Relaxed structures: C2221 BaNb2O6(001) on R-3m NaYS2(10-14)

2 cells of BaNb2O6(001) on 3 of NaYS2(10-14), with [100] along [20-2-1]; the film is strained by +3.1% and −2.9% in the plane and +0.5% along its normal. The learned potential PET-MAD placed the film on the substrate, for up to three pairs of terminations. DFT then relaxed up to 6 Å on each side of the interface, with the rest of the substrate held and the rest of the film rigid, and the same atoms of each slab alone.

The interface (16 Ba, 21 Na, 32 Nb, 96 O, 42 S and 21 Y atoms), relaxed in r2SCAN+rVV10:
228
Lattice="0 7.9919 0 -11.8761 0 0 0 0 51.84" pbc="T T F"
S -9.894 6.346 6.68
S -5.935 6.346 6.68
S -1.977 6.346 6.68
Na -11.873 4.247 6.801
Na -7.914 4.247 6.801
Na -3.955 4.247 6.801
S -9.896 2.053 6.879
S -5.938 2.053 6.879
S -1.979 2.053 6.879
Y -11.874 0.126 6.964
Y -7.916 0.126 6.964
Y -3.957 0.126 6.964
S -7.917 0.292 9.604
S -3.959 0.292 9.604
S 0 0.292 9.604
Y -9.897 2.21 9.609
Y -5.938 2.21 9.609
Y -1.979 2.21 9.609
Na -9.898 6.169 9.598
Na -5.94 6.169 9.598
Na -1.981 6.169 9.598
S -7.918 4.085 9.7
S -3.96 4.085 9.7
S -0.001 4.085 9.7
Na -7.917 0.148 12.441
Na -3.959 0.148 12.441
Na 0 0.148 12.441
S -9.897 2.248 12.37
S -5.938 2.248 12.37
S -1.979 2.248 12.37
Y -7.917 4.144 12.441
Y -3.959 4.144 12.441
Y 0 4.144 12.441
S -9.897 6.041 12.512
S -5.938 6.041 12.512
S -1.979 6.041 12.512
S -7.917 4.208 15.182
S -3.959 4.208 15.182
S 0 4.208 15.182
S -7.917 0.01 15.324
S -3.959 0.01 15.324
S 0 0.01 15.324
Na -9.897 2.109 15.253
Na -5.938 2.109 15.253
Na -1.979 2.109 15.253
Y -9.897 6.105 15.253
Y -5.938 6.105 15.253
Y -1.979 6.105 15.253
S -9.897 6.169 17.995
S -5.938 6.169 17.995
S -1.979 6.169 17.995
Y -7.917 0.074 18.065
Y -3.959 0.074 18.065
Y 0 0.074 18.065
S -9.897 1.971 18.136
S -5.938 1.971 18.136
S -1.979 1.971 18.136
Na -7.917 4.07 18.065
Na -3.959 4.07 18.065
Na 0 4.07 18.065
Na -1.987 5.995 20.747
S -11.864 0.129 20.823
S -7.926 0.112 20.797
S -3.967 0.136 20.756
Y -1.977 2.03 20.828
Na -5.988 5.995 20.85
Y -5.976 2.01 20.869
S -4.018 3.889 20.85
Y -9.87 1.983 20.955
S -11.796 3.893 20.956
Na -9.841 6.01 20.996
S -7.942 3.849 21.376
S -2.066 5.845 23.41
S -2.031 2.15 23.485
Na -3.833 7.928 23.539
S -5.768 1.961 23.596
Y -3.906 4.018 23.553
S -5.824 5.886 23.632
Y -0.141 4.085 23.661
Na -0.367 7.957 23.866
S -9.997 1.999 23.961
S -9.937 5.886 24.09
Y -7.73 3.959 24.382
Na -7.913 0.069 24.881
O -4.869 3.84 25.778
O -5.469 7.92 25.843
O -11.455 3.881 25.875
O -7.273 2.386 25.999
O -0.951 6.279 26.001
O -0.986 1.502 26.062
Nb -5.237 2.005 26.13
O -7.237 5.437 26.062
Nb -5.294 6.091 26.108
Nb -11.104 2.079 26.274
Nb -10.982 6.126 26.346
O -10.653 7.933 26.454
O -3.521 1.624 26.739
O -3.539 6.055 26.7
O -9.554 2.447 27.341
O -9.514 5.402 27.354
O -7.943 7.926 27.492
O -2.068 3.908 27.581
Nb -1.891 2.11 27.768
Nb -1.843 6.084 27.766
Nb -7.769 2.198 27.923
Nb -7.811 6.142 27.856
O -5.789 1.818 28.014
O -5.827 6.104 28.049
O -11.873 2.088 28.237
O -11.851 5.81 28.245
O -1.933 7.868 28.183
O -7.493 3.924 28.408
O -2.641 2.141 29.63
O -2.625 5.688 29.643
O -8.521 1.636 29.676
Ba -10.382 3.943 29.67
O -8.506 6.259 29.691
Ba -10.928 7.921 29.727
Ba -4.382 7.91 29.711
Ba -4.936 3.916 29.762
O -7.559 3.967 31.036
O -1.621 7.963 31.036
O -5.916 1.715 31.14
O -11.8 2.155 31.123
O -11.854 5.711 31.14
O -5.862 6.151 31.123
Nb -1.812 1.76 31.409
Nb -7.75 5.756 31.409
Nb -7.835 1.729 31.484
Nb -1.897 5.725 31.484
O -2.098 3.941 31.829
O -8.036 7.937 31.829
O -3.517 1.505 32.248
O -9.455 5.501 32.248
O -9.455 2.461 32.252
O -3.517 6.457 32.252
O -4.922 3.939 32.67
O -10.86 7.935 32.67
Nb -11.088 1.721 33.014
Nb -5.15 5.717 33.014
Nb -5.231 1.752 33.088
Nb -11.169 5.748 33.088
O -1.118 1.713 33.367
O -7.108 2.156 33.383
O -7.056 5.709 33.367
O -1.17 6.152 33.383
O -11.339 3.963 33.467
O -5.401 7.959 33.467
O -10.342 1.657 34.839
O -4.403 2.201 34.836
Ba -8.59 3.92 34.836
Ba -2.032 3.925 34.836
O -4.404 5.654 34.839
O -10.341 6.197 34.836
Ba -7.97 7.921 34.836
Ba -2.652 7.916 34.836
O -11.356 3.886 36.209
O -5.418 7.882 36.209
O -1.178 1.704 36.293
O -7.061 2.145 36.311
O -7.116 5.7 36.293
O -1.123 6.141 36.311
Nb -11.166 2.096 36.582
Nb -5.228 6.092 36.582
Nb -5.144 2.129 36.657
Nb -11.082 6.125 36.657
O -4.942 3.913 37.003
O -10.88 7.909 37.003
O -3.526 1.398 37.43
O -9.463 2.354 37.426
O -9.464 5.394 37.43
O -3.525 6.35 37.426
O -2.117 3.917 37.84
O -8.055 7.912 37.84
Nb -1.892 2.139 38.184
Nb -7.83 6.135 38.184
Nb -7.747 2.109 38.261
Nb -1.809 6.105 38.261
O -11.861 2.143 38.539
O -5.923 6.139 38.539
O -5.872 1.7 38.557
O -7.575 3.892 38.641
O -11.81 5.696 38.557
O -1.637 7.888 38.641
O -8.571 1.657 40.008
O -2.631 2.2 40.011
Ba -10.33 3.934 40.007
Ba -5.008 3.929 40.009
O -2.633 5.652 40.008
O -8.569 6.196 40.011
Ba -10.946 7.925 40.009
Ba -4.392 7.93 40.007
O -7.557 3.956 41.408
O -1.619 7.951 41.408
O -5.89 1.774 41.506
O -11.801 2.144 41.485
O -11.828 5.77 41.506
O -5.863 6.14 41.485
Nb -1.775 1.774 41.735
Nb -7.713 5.77 41.735
Nb -7.764 1.763 41.781
Nb -1.826 5.759 41.781
O -2.047 3.945 42.117
O -7.985 7.94 42.117
O -3.483 1.549 42.64
O -9.424 2.432 42.584
O -9.421 5.544 42.64
O -3.486 6.428 42.584
O -4.885 3.94 43.167
O -10.823 7.936 43.167
Nb -11.045 1.769 43.517
Nb -5.107 5.765 43.517
Nb -5.184 1.818 43.613
Nb -11.122 5.814 43.613
O -1.106 1.714 43.768
O -7.104 2.11 43.795
O -7.044 5.71 43.768
O -1.165 6.106 43.795
O -11.312 3.957 43.881
O -5.374 7.953 43.881
Ba -2.402 3.847 44.687
Ba -8.341 7.843 44.687
Ba -8.703 3.892 44.771
Ba -2.764 7.888 44.771
O -10.166 1.759 45.144
O -4.228 5.755 45.144
O -4.291 2.118 45.2
O -10.229 6.114 45.2

The strained slab of C2221 BaNb2O6(001) alone (16 Ba, 32 Nb and 96 O atoms), relaxed in r2SCAN+rVV10:
144
Lattice="0 7.9919 0 -11.8761 0 0 0 0 33.6" pbc="T T F"
O -11.21 3.829 7.034
O -5.271 7.825 7.034
O -1.217 1.721 7.308
O -7.108 1.942 7.342
O -7.155 5.717 7.308
O -1.17 5.938 7.342
O -4.978 3.797 7.379
O -10.916 7.793 7.379
Nb -11.286 2.092 7.606
Nb -5.347 6.088 7.606
Nb -5.27 1.996 7.673
Nb -11.208 5.992 7.673
O -3.599 1.4 8.441
O -9.538 2.107 8.413
O -9.537 5.396 8.441
O -3.6 6.103 8.413
O -2.095 3.899 9.044
O -8.033 7.895 9.044
Nb -1.982 2.099 9.109
Nb -7.92 6.095 9.109
Nb -7.848 2.089 9.173
Nb -1.909 6.085 9.173
O -5.824 1.855 9.509
O -11.835 2.145 9.451
O -11.762 5.851 9.509
O -5.896 6.141 9.451
O -7.647 3.877 9.562
O -1.709 7.873 9.562
O -8.567 1.693 11.02
O -2.635 2.131 11.017
O -2.629 5.689 11.02
O -8.573 6.127 11.017
Ba -10.324 3.93 11.053
Ba -4.971 3.917 11.093
Ba -10.909 7.913 11.093
Ba -4.386 7.926 11.053
O -7.558 3.954 12.376
O -1.62 7.95 12.376
O -5.916 1.702 12.48
O -11.799 2.142 12.463
O -11.854 5.698 12.48
O -5.861 6.138 12.463
Nb -1.812 1.747 12.749
Nb -7.75 5.743 12.749
Nb -7.835 1.716 12.824
Nb -1.897 5.712 12.824
O -2.097 3.928 13.169
O -8.036 7.924 13.169
O -3.517 1.492 13.588
O -9.454 2.449 13.592
O -9.455 5.488 13.588
O -3.516 6.444 13.592
O -4.921 3.926 14.01
O -10.859 7.922 14.01
Nb -11.087 1.708 14.354
Nb -5.231 1.74 14.428
Nb -11.169 5.736 14.428
Nb -5.149 5.704 14.354
O -1.117 1.7 14.707
O -7.107 2.143 14.723
O -7.056 5.696 14.707
O -1.169 6.139 14.723
O -11.339 3.95 14.807
O -5.401 7.946 14.807
O -10.341 1.645 16.179
O -4.403 2.189 16.175
Ba -8.589 3.907 16.176
Ba -2.032 3.912 16.176
O -4.403 5.641 16.179
O -10.341 6.185 16.175
Ba -7.97 7.908 16.176
Ba -2.651 7.903 16.176
O -11.355 3.873 17.549
O -5.418 7.869 17.549
O -1.178 1.691 17.633
O -7.116 5.687 17.633
O -7.061 2.133 17.651
O -1.123 6.128 17.651
Nb -11.166 2.083 17.922
Nb -5.228 6.079 17.922
Nb -5.143 2.116 17.997
Nb -11.082 6.112 17.997
O -4.942 3.901 18.343
O -10.88 7.896 18.343
O -3.526 1.385 18.77
O -9.463 2.341 18.766
O -9.464 5.381 18.77
O -3.525 6.337 18.766
O -2.116 3.904 19.18
O -8.055 7.9 19.18
Nb -1.892 2.126 19.524
Nb -7.83 6.122 19.524
Nb -7.747 2.096 19.6
Nb -1.809 6.092 19.6
O -5.871 1.687 19.897
O -11.861 2.13 19.879
O -11.809 5.683 19.897
O -5.923 6.126 19.879
O -7.574 3.879 19.98
O -1.637 7.875 19.98
O -8.571 1.644 21.348
Ba -10.33 3.921 21.347
Ba -5.007 3.916 21.349
O -2.633 5.64 21.348
Ba -10.945 7.912 21.349
Ba -4.392 7.917 21.347
O -2.631 2.188 21.352
O -8.569 6.183 21.352
O -7.557 3.943 22.748
O -1.619 7.939 22.748
O -5.889 1.762 22.846
O -11.8 2.131 22.825
O -11.828 5.758 22.846
O -5.862 6.127 22.825
Nb -7.763 1.75 23.121
Nb -1.775 1.762 23.075
Nb -1.825 5.746 23.121
Nb -7.713 5.758 23.075
O -2.047 3.932 23.457
O -7.985 7.928 23.457
O -9.423 2.419 23.924
O -3.485 6.415 23.924
O -3.482 1.536 23.98
O -9.42 5.532 23.98
O -4.884 3.927 24.507
O -10.822 7.923 24.507
Nb -11.045 1.756 24.857
Nb -5.107 5.752 24.857
Nb -5.183 1.805 24.953
Nb -11.121 5.801 24.953
O -1.105 1.702 25.108
O -7.103 2.097 25.135
O -7.043 5.697 25.108
O -1.165 6.093 25.135
O -11.311 3.944 25.221
O -5.373 7.94 25.221
Ba -2.402 3.835 26.027
Ba -8.34 7.831 26.027
Ba -8.702 3.879 26.111
Ba -2.764 7.875 26.111
O -10.165 1.746 26.483
O -4.29 2.105 26.54
O -4.227 5.742 26.483
O -10.229 6.101 26.54

The interface (16 Ba, 21 Na, 32 Nb, 96 O, 42 S and 21 Y atoms), relaxed in r2SCAN+rVV10:
228
Lattice="0 7.9919 0 -11.8761 0 0 0 0 53.76" pbc="T T F"
S -9.894 6.346 6.775
S -5.935 6.346 6.775
S -1.977 6.346 6.775
Na -11.873 4.247 6.896
Na -7.914 4.247 6.896
Na -3.955 4.247 6.896
S -9.896 2.053 6.973
S -5.938 2.053 6.973
S -1.979 2.053 6.973
Y -11.874 0.126 7.059
Y -7.916 0.126 7.059
Y -3.957 0.126 7.059
S -7.917 0.292 9.699
S -3.959 0.292 9.699
S 0 0.292 9.699
Y -9.897 2.21 9.704
Y -5.938 2.21 9.704
Y -1.979 2.21 9.704
Na -9.898 6.169 9.693
Na -5.94 6.169 9.693
Na -1.981 6.169 9.693
S -7.918 4.085 9.794
S -3.96 4.085 9.794
S -0.001 4.085 9.794
Na -7.917 0.148 12.536
Na -3.959 0.148 12.536
Na 0 0.148 12.536
S -9.897 2.248 12.465
S -5.938 2.248 12.465
S -1.979 2.248 12.465
Y -7.917 4.144 12.536
Y -3.959 4.144 12.536
Y 0 4.144 12.536
S -9.897 6.041 12.607
S -5.938 6.041 12.607
S -1.979 6.041 12.607
Na -9.897 2.109 15.348
Na -5.938 2.109 15.348
Na -1.979 2.109 15.348
S -7.917 4.208 15.277
S -3.959 4.208 15.277
S 0 4.208 15.277
Y -9.897 6.105 15.348
Y -5.938 6.105 15.348
Y -1.979 6.105 15.348
S -7.917 0.01 15.419
S -3.959 0.01 15.419
S 0 0.01 15.419
S -9.897 6.169 18.089
S -5.938 6.169 18.089
S -1.979 6.169 18.089
Y -7.917 0.074 18.16
Y -3.959 0.074 18.16
Y 0 0.074 18.16
S -9.897 1.971 18.231
S -5.938 1.971 18.231
S -1.979 1.971 18.231
Na -7.917 4.07 18.16
Na -3.959 4.07 18.16
Na 0 4.07 18.16
S -11.868 0.136 20.907
S -7.929 0.142 20.912
S -3.952 0.14 20.886
Y -9.915 2.035 21.001
Y -5.961 1.994 20.953
Y -1.933 2.037 20.987
S -7.921 3.95 20.987
S -3.954 3.923 20.958
Na -9.912 6.043 21.046
Na -1.969 6.029 21.023
Na -5.932 6.058 20.999
S -11.872 3.93 21.113
S -5.96 2.165 23.65
Y -3.942 3.946 23.561
Y -7.911 4.105 23.606
Na -4.045 0.057 23.657
S -1.976 2.1 23.736
Na -0.018 7.9 23.716
S -9.861 2.151 23.79
S -9.848 5.894 23.935
Y -0.042 4.15 23.98
S -5.851 5.745 24.05
S -2.127 5.9 23.992
Na -7.669 7.916 24.203
O -6.242 0.126 26.188
O -0.147 4.02 26.178
Ba -3.988 6.247 26.775
Ba -9.958 2.187 26.923
O -7.201 2.43 27.593
O -1.192 6.371 27.638
Nb -6.88 0.088 27.83
O -2.832 4.131 27.784
Nb -0.954 4.064 27.836
O -8.774 0.105 27.86
O -2.978 0.434 27.909
O -8.926 4.449 27.931
O -0.768 2.167 28.038
O -6.648 6.146 28.027
Nb -1.087 0.084 28.329
Nb -7.015 4.131 28.305
O -5.178 3.985 28.73
O -11.13 0.106 28.756
O -5.42 0.628 29.017
O -11.346 4.541 29.003
O -3.854 6.285 29.495
O -9.715 2.295 29.576
Nb -3.762 0.129 29.71
Nb -9.669 4.144 29.732
Nb -9.443 0.071 29.821
Nb -3.526 4.058 29.784
O -1.675 0.003 30.12
O -3.451 2.229 30.142
O -7.584 4.059 30.115
O -1.717 4.383 30.082
O -7.666 0.376 30.213
O -9.435 6.225 30.159
O -10.354 0.458 31.575
Ba -6.201 2.216 31.637
Ba -0.813 2.279 31.622
O -10.361 3.999 31.616
O -4.378 4.458 31.553
O -4.403 7.986 31.601
Ba -0.251 6.208 31.659
Ba -6.74 6.274 31.656
O -1.709 0.017 33.046
O -3.406 2.202 32.959
O -7.647 4.013 33.046
O -9.345 6.197 32.959
O -7.702 0.457 33.063
O -1.764 4.453 33.063
Nb -3.598 0.412 33.332
Nb -9.536 4.408 33.332
Nb -9.621 0.443 33.406
Nb -3.683 4.439 33.406
O -9.822 2.227 33.752
O -3.883 6.223 33.752
O -5.303 0.667 34.17
O -5.302 3.707 34.175
O -11.241 4.663 34.17
O -11.24 7.703 34.175
O -0.769 2.23 34.593
O -6.707 6.226 34.593
Nb -0.997 0.451 34.936
Nb -6.935 4.447 34.936
Nb -7.017 0.42 35.01
Nb -1.079 4.416 35.01
O -8.893 0.016 35.306
O -2.904 0.459 35.289
O -2.955 4.012 35.306
O -8.841 4.455 35.289
O -7.187 2.205 35.39
O -1.249 6.201 35.39
O -0.251 0.515 36.762
Ba -9.756 2.243 36.759
Ba -4.438 2.248 36.759
O -0.251 3.967 36.758
O -6.189 4.511 36.762
Ba -10.376 6.244 36.759
Ba -3.818 6.239 36.759
O -6.189 7.963 36.758
O -7.204 2.282 38.132
O -1.266 6.278 38.132
O -8.847 0.027 38.233
O -2.964 0.469 38.215
O -2.909 4.023 38.233
O -8.902 4.464 38.215
Nb -1.076 0.076 38.505
Nb -7.014 4.072 38.505
Nb -6.929 0.043 38.58
Nb -0.991 4.039 38.58
O -0.79 2.255 38.925
O -6.728 6.251 38.925
O -5.311 3.815 39.349
O -11.249 7.811 39.349
O -5.312 0.774 39.353
O -11.25 4.77 39.353
O -9.841 2.252 39.763
O -3.903 6.248 39.763
Nb -3.678 0.034 40.107
Nb -9.616 4.03 40.107
Nb -9.533 0.064 40.183
Nb -3.595 4.059 40.183
O -1.771 0.03 40.462
O -7.657 0.472 40.48
O -7.709 4.026 40.462
O -1.719 4.468 40.48
O -3.422 2.276 40.563
O -9.361 6.272 40.563
Ba -0.846 2.218 41.832
Ba -6.784 6.214 41.832
O -4.42 0.006 41.925
O -10.318 0.496 41.938
O -10.358 4.002 41.925
O -4.38 4.492 41.938
Ba -6.173 2.233 41.951
Ba -0.235 6.229 41.951
O -3.312 2.193 43.341
O -9.25 6.189 43.341
O -7.666 0.463 43.429
O -7.645 3.934 43.449
O -1.728 4.459 43.429
O -1.707 7.93 43.449
Nb -3.6 0.418 43.697
Nb -9.538 4.414 43.697
Nb -9.559 0.514 43.775
Nb -3.621 4.51 43.775
O -9.856 2.284 43.986
O -3.917 6.28 43.986
O -5.351 0.818 44.518
O -5.267 3.708 44.52
O -11.289 4.814 44.518
O -11.205 7.704 44.52
Nb -6.901 0.037 45.415
Nb -0.991 0.35 45.359
O -0.574 2.191 45.401
Nb -0.963 4.033 45.415
Nb -6.929 4.346 45.359
O -6.512 6.187 45.401
O -8.81 0.091 45.648
O -2.909 0.472 45.605
O -2.872 4.087 45.648
O -8.847 4.468 45.605
Ba -4.409 2.25 46.763
Ba -10.347 6.245 46.763
O -6.564 3.586 46.916
O -0.625 7.582 46.916
O -6.423 0.644 47.005
O -0.485 4.639 47.005

The strained slab of C2221 BaNb2O6(001) alone (16 Ba, 32 Nb and 96 O atoms), relaxed in r2SCAN+rVV10:
144
Lattice="0 7.9919 0 -11.8761 0 0 0 0 34.56" pbc="T T F"
O -5.987 0.048 6.854
O -0.303 4 7.001
Ba -3.96 6.29 7.465
Ba -10.157 2.211 7.656
O -7.001 2.521 7.895
Nb -6.753 0.683 8.306
O -6.354 5.719 8.336
O -1.263 6.358 8.364
O -8.555 0.194 8.532
O -2.988 4.107 8.585
Nb -1.027 4.091 8.609
O -8.909 4.276 8.617
O -2.983 0.41 8.655
O -0.839 2.147 8.864
Nb -6.971 4.184 9.001
Nb -1.069 0.076 9.091
O -11.071 0.125 9.282
O -5.465 0.528 9.715
O -11.358 4.541 9.711
O -5.417 3.558 9.899
O -3.926 6.231 10.185
O -9.721 2.287 10.258
Nb -3.769 0.061 10.442
Nb -9.412 0.128 10.515
Nb -3.548 3.96 10.519
Nb -9.659 4.162 10.454
O -7.685 4.301 10.848
O -9.518 6.28 10.783
O -3.372 2.135 10.89
O -1.772 4.364 10.907
O -1.659 7.905 10.857
O -7.712 0.446 11.06
O -10.348 0.459 12.282
Ba -6.211 2.29 12.349
O -10.349 3.993 12.33
O -4.361 4.455 12.305
O -4.402 7.969 12.318
Ba -0.83 2.277 12.358
Ba -0.238 6.194 12.428
Ba -6.734 6.31 12.441
O -3.417 2.205 13.691
O -9.355 6.2 13.691
O -1.72 0.02 13.778
O -7.712 0.46 13.795
O -7.658 4.016 13.778
O -1.774 4.456 13.795
Nb -9.632 0.446 14.138
Nb -3.609 0.415 14.064
Nb -9.547 4.411 14.064
Nb -3.694 4.442 14.138
O -9.832 2.23 14.484
O -3.894 6.226 14.484
O -5.313 0.67 14.902
O -5.313 3.71 14.907
O -11.252 4.666 14.902
O -11.251 7.706 14.907
O -0.78 2.233 15.325
O -6.718 6.228 15.325
Nb -7.027 0.423 15.742
Nb -1.008 0.454 15.668
Nb -1.089 4.419 15.742
Nb -6.946 4.45 15.668
O -8.904 0.019 16.038
O -2.914 0.462 16.021
O -2.966 4.015 16.038
O -8.852 4.458 16.021
O -7.198 2.208 16.122
O -1.26 6.204 16.122
O -0.262 0.518 17.494
Ba -9.767 2.246 17.491
Ba -4.448 2.251 17.491
O -0.262 3.97 17.49
O -6.2 4.514 17.494
Ba -10.386 6.247 17.491
Ba -3.829 6.242 17.491
O -6.2 7.966 17.49
O -2.975 0.471 18.947
O -7.214 2.285 18.864
O -8.913 4.467 18.947
O -1.276 6.281 18.864
O -8.858 0.03 18.965
O -2.92 4.026 18.965
Nb -1.087 0.079 19.237
Nb -7.024 4.075 19.237
Nb -6.94 0.046 19.312
Nb -1.002 4.042 19.312
O -0.8 2.258 19.657
O -6.738 6.254 19.657
O -5.323 0.777 20.085
O -5.321 3.818 20.081
O -11.261 4.773 20.085
O -11.259 7.814 20.081
O -9.851 2.255 20.494
O -3.913 6.251 20.494
Nb -3.688 0.037 20.839
Nb -9.627 4.033 20.839
Nb -9.543 0.067 20.915
Nb -3.605 4.062 20.915
O -1.781 0.033 21.194
O -7.668 0.475 21.212
O -7.72 4.029 21.194
O -1.73 4.471 21.212
O -3.433 2.279 21.295
O -9.371 6.275 21.295
Ba -0.857 2.221 22.564
Ba -6.795 6.217 22.564
O -4.431 0.009 22.657
O -10.329 0.499 22.67
Ba -6.184 2.236 22.683
O -10.369 4.005 22.657
O -4.391 4.495 22.67
Ba -0.246 6.232 22.683
O -3.323 2.196 24.073
O -9.261 6.192 24.073
O -7.677 0.466 24.161
O -7.655 3.937 24.181
O -1.739 4.462 24.161
O -1.717 7.933 24.181
Nb -3.61 0.421 24.429
Nb -9.549 4.417 24.429
Nb -9.57 0.517 24.507
Nb -3.632 4.513 24.507
O -9.866 2.287 24.718
O -3.928 6.283 24.718
O -5.362 0.821 25.25
O -11.3 4.817 25.25
O -5.278 3.711 25.252
O -11.216 7.707 25.252
Nb -6.912 0.04 26.147
Nb -1.002 0.353 26.091
O -0.585 2.194 26.133
Nb -0.973 4.036 26.147
Nb -6.94 4.349 26.091
O -6.523 6.19 26.133
O -2.92 0.475 26.337
O -8.858 4.471 26.337
O -8.821 0.094 26.38
O -2.882 4.09 26.38
Ba -4.42 2.253 27.495
Ba -10.358 6.248 27.495
O -6.574 3.589 27.648
O -0.636 7.585 27.648
O -6.433 0.647 27.737
O -0.495 4.643 27.737

The interface (16 Ba, 21 Na, 32 Nb, 96 O, 42 S and 21 Y atoms), relaxed in r2SCAN+rVV10:
228
Lattice="0 7.9919 0 -11.8761 0 0 0 0 53.76" pbc="T T F"
S -9.894 6.346 6.647
S -5.935 6.346 6.647
S -1.977 6.346 6.647
S -9.896 2.053 6.846
S -5.938 2.053 6.846
S -1.979 2.053 6.846
Na -11.873 4.247 6.768
Na -7.914 4.247 6.768
Na -3.955 4.247 6.768
Y -11.874 0.126 6.931
Y -7.916 0.126 6.931
Y -3.957 0.126 6.931
S -7.917 0.292 9.571
S -3.959 0.292 9.571
S 0 0.292 9.571
Y -9.897 2.21 9.576
Y -5.938 2.21 9.576
Y -1.979 2.21 9.576
Na -9.898 6.169 9.565
Na -5.94 6.169 9.565
Na -1.981 6.169 9.565
S -7.918 4.085 9.666
S -3.96 4.085 9.666
S -0.001 4.085 9.666
S -9.897 2.248 12.337
S -5.938 2.248 12.337
S -1.979 2.248 12.337
Na -7.917 0.148 12.408
Na -3.959 0.148 12.408
Na 0 0.148 12.408
Y -7.917 4.144 12.408
Y -3.959 4.144 12.408
Y 0 4.144 12.408
S -9.897 6.041 12.479
S -5.938 6.041 12.479
S -1.979 6.041 12.479
S -7.917 4.208 15.149
S -3.959 4.208 15.149
S 0 4.208 15.149
Na -9.897 2.109 15.22
Na -5.938 2.109 15.22
Na -1.979 2.109 15.22
Y -9.897 6.105 15.22
Y -5.938 6.105 15.22
Y -1.979 6.105 15.22
S -7.917 0.01 15.291
S -3.959 0.01 15.291
S 0 0.01 15.291
Y -7.917 0.074 18.032
Y -3.959 0.074 18.032
Y 0 0.074 18.032
Na -7.917 4.07 18.032
Na -3.959 4.07 18.032
Na 0 4.07 18.032
S -9.897 6.169 17.962
S -5.938 6.169 17.962
S -1.979 6.169 17.962
S -9.897 1.971 18.103
S -5.938 1.971 18.103
S -1.979 1.971 18.103
S -3.953 0.136 20.745
S -11.87 0.129 20.784
S -7.93 0.136 20.783
Y -5.963 1.989 20.827
S -3.957 3.915 20.838
Y -9.914 2.023 20.878
Y -1.936 2.033 20.857
S -7.924 3.942 20.86
Na -9.911 6.039 20.931
Na -1.969 6.024 20.892
Na -5.935 6.051 20.87
S -11.872 3.925 20.985
Y -3.947 3.948 23.447
Na -4.038 0.039 23.464
S -5.96 2.147 23.537
Y -7.899 4.096 23.477
S -1.99 2.086 23.599
Na -0.007 7.899 23.62
S -9.861 2.138 23.667
Y -0.061 4.121 23.829
S -9.856 5.856 23.848
S -5.85 5.76 23.862
S -2.121 5.895 23.856
Na -7.688 7.882 24.158
O -0.178 3.999 26.047
O -6.163 0.085 26.107
Ba -4.003 6.469 26.609
Ba -9.956 2.449 26.792
O -6.977 2.491 27.28
O -1.012 6.382 27.359
O -2.784 4.238 27.626
O -8.674 0.271 27.683
Nb -6.803 0.632 27.66
Nb -0.905 4.534 27.658
O -2.785 0.396 27.818
O -8.711 4.448 27.838
O -6.341 5.94 27.839
O -0.5 1.966 27.859
Nb -0.861 0.226 28.26
Nb -6.796 4.246 28.263
O -5.244 0.644 28.832
O -11.171 4.494 28.769
O -5.105 3.686 28.947
O -11.006 7.754 28.85
O -9.582 2.286 29.432
O -3.716 6.279 29.354
Nb -3.545 0.509 29.623
Nb -9.488 4.502 29.64
Nb -3.422 4.471 29.606
Nb -9.318 0.457 29.653
O -1.554 4.444 29.864
O -1.523 0.12 30.043
O -7.487 0.409 29.99
O -3.234 2.258 30.041
O -7.482 4.165 30.061
O -9.261 6.267 30.054
O -4.182 4.556 31.45
O -4.237 0.059 31.463
O -10.166 0.547 31.464
Ba -6.017 2.296 31.512
Ba -0.656 2.313 31.493
O -10.204 4.066 31.473
Ba -6.57 6.302 31.531
Ba -0.078 6.294 31.541
O -3.234 2.342 32.835
O -9.172 6.338 32.835
O -1.591 0.09 32.94
O -7.475 0.53 32.922
O -7.529 4.086 32.94
O -1.537 4.526 32.922
Nb -9.364 0.135 33.208
Nb -3.426 4.131 33.208
Nb -3.511 0.104 33.283
Nb -9.449 4.1 33.283
O -9.649 2.316 33.628
O -3.711 6.312 33.628
O -5.13 3.876 34.047
O -11.069 7.872 34.047
O -5.13 0.836 34.052
O -11.068 4.832 34.052
O -0.597 2.314 34.469
O -6.535 6.31 34.469
Nb -6.763 0.096 34.813
Nb -0.825 4.092 34.813
Nb -0.906 0.128 34.887
Nb -6.844 4.123 34.887
O -8.669 0.088 35.166
O -2.783 0.531 35.182
O -2.731 4.084 35.166
O -8.721 4.527 35.182
O -7.015 2.338 35.266
O -1.077 6.334 35.266
O -6.017 0.033 36.638
O -0.079 0.577 36.635
Ba -9.584 2.3 36.636
Ba -4.265 2.295 36.636
O -0.079 4.029 36.638
O -6.017 4.572 36.635
Ba -10.203 6.291 36.636
Ba -3.646 6.296 36.636
O -7.031 2.261 38.008
O -1.093 6.257 38.008
O -8.73 0.079 38.092
O -2.737 0.52 38.11
O -2.792 4.075 38.092
O -8.675 4.516 38.11
Nb -6.841 0.471 38.382
Nb -0.903 4.467 38.382
Nb -0.819 0.504 38.456
Nb -6.757 4.5 38.456
O -0.617 2.288 38.802
O -6.555 6.284 38.802
O -5.138 0.729 39.225
O -5.14 3.769 39.229
O -11.076 4.725 39.225
O -11.078 7.765 39.229
O -9.668 2.292 39.639
O -3.73 6.287 39.639
Nb -9.444 0.514 39.984
Nb -3.506 4.51 39.984
Nb -3.422 0.484 40.06
Nb -9.361 4.48 40.06
O -7.536 0.518 40.338
O -1.598 4.514 40.338
O -1.547 0.075 40.357
O -3.25 2.267 40.44
O -7.485 4.071 40.357
O -9.188 6.263 40.44
O -4.206 0.094 41.829
O -10.206 0.533 41.787
Ba -5.99 2.319 41.751
Ba -0.663 2.276 41.776
O -10.144 4.09 41.829
O -4.268 4.529 41.787
Ba -6.601 6.272 41.776
Ba -0.052 6.315 41.751
O -7.375 0.465 43.222
O -1.437 4.46 43.222
O -1.523 0.135 43.312
O -3.203 2.372 43.274
O -7.461 4.131 43.312
O -9.141 6.368 43.274
Nb -3.355 0.065 43.635
Nb -9.46 0.167 43.605
Nb -9.293 4.061 43.635
Nb -3.522 4.163 43.605
O -9.552 2.264 43.758
O -3.614 6.26 43.758
O -5.167 3.862 44.423
O -11.105 7.858 44.423
O -4.97 0.789 44.527
O -10.908 4.785 44.527
Nb -6.776 0.269 44.998
Nb -0.838 4.265 44.998
O -0.6 2.487 45.298
O -6.538 6.483 45.298
O -8.683 0.222 45.458
O -2.745 4.217 45.458
Nb -0.815 0.064 45.605
O -2.683 0.393 45.635
Nb -6.753 4.06 45.605
O -8.621 4.388 45.635
O -6.726 2.126 45.876
O -0.788 6.122 45.876
Ba -4.061 2.342 46.542
Ba -9.999 6.338 46.542
O -0.008 0.369 47.138
O -5.946 4.365 47.138
